Relaxed surfaces of Ba2Ge (Fm-3m)

Miller indices refer to the conventional cell with roughly a = 8.1 Å. A slab's termination, or an adsorbate's site, needn't be the most stable one. Unless it was free, the lattice is the bulk crystal's, which may come from another functional.

A (111) slab (6 Ba and 3 Ge atoms), relaxed in r2SCAN:
9
Lattice="5.67 0 0 -2.835 4.9104 0 0 0 27.3738" pbc="T T F"
Ba 2.835 1.637 7.82
Ge 0 0 9.035
Ba 0 3.274 10.23
Ba 0 0 12.519
Ge 0 3.274 13.687
Ba 2.835 1.637 14.855
Ba 0 3.274 17.144
Ge 2.835 1.637 18.339
Ba 0 0 19.554

A (331) slab (16 Ba and 8 Ge atoms), relaxed in r2SCAN:
24
Lattice="5.67 0 0 2.835 12.3575 0 0 0 29.5969" pbc="T T F"
Ba 2.835 2.253 7.907
Ge 5.67 0.297 8.573
Ba 5.67 10.803 8.775
Ba 5.67 6.413 9.654
Ge 2.835 4.601 10.269
Ba 5.67 2.65 10.842
Ba 2.835 11.078 11.571
Ge 5.67 9.111 11.836
Ba 2.835 7.207 12.416
Ba 2.835 3.249 13.439
Ge 5.67 1.259 13.993
Ba 5.67 11.709 14.392
Ba 5.67 7.802 15.205
Ge 2.835 5.895 15.603
Ba 5.67 3.905 16.158
Ba 2.835 12.305 17.181
Ge 5.67 10.401 17.761
Ba 2.835 8.434 18.026
Ba 2.835 4.505 18.755
Ge 5.67 2.553 19.327
Ba 2.835 0.741 19.943
Ba 5.67 8.709 20.821
Ge 2.835 6.857 21.024
Ba 5.67 4.901 21.69

A (110) slab (24 Ba and 12 Ge atoms), relaxed in r2SCAN:
36
Lattice="5.67 0 0 0 16.0372 0 0 0 32.81" pbc="T T F"
Ba 2.835 6.031 8.001
Ba 2.835 10.006 8.001
Ge 0 8.019 8.205
Ba 0 2.195 10.607
Ba 0 13.842 10.607
Ge 2.835 4.082 10.802
Ge 2.835 11.955 10.802
Ba 0 6.087 10.905
Ba 0 9.95 10.905
Ge 0 0 13.332
Ba 2.835 1.995 13.494
Ba 2.835 14.042 13.494
Ba 2.835 6.021 13.645
Ba 2.835 10.016 13.645
Ge 0 8.019 13.721
Ba 0 1.972 16.405
Ge 2.835 3.911 16.405
Ba 0 5.957 16.405
Ba 0 10.081 16.405
Ge 2.835 12.126 16.405
Ba 0 14.065 16.405
Ge 0 8.019 19.089
Ba 2.835 6.021 19.165
Ba 2.835 10.016 19.165
Ba 2.835 1.995 19.316
Ba 2.835 14.042 19.316
Ge 0 0 19.478
Ba 0 6.087 21.905
Ba 0 9.95 21.905
Ge 2.835 4.082 22.008
Ge 2.835 11.955 22.008
Ba 0 2.195 22.203
Ba 0 13.842 22.203
Ge 0 8.019 24.605
Ba 2.835 6.031 24.809
Ba 2.835 10.006 24.809
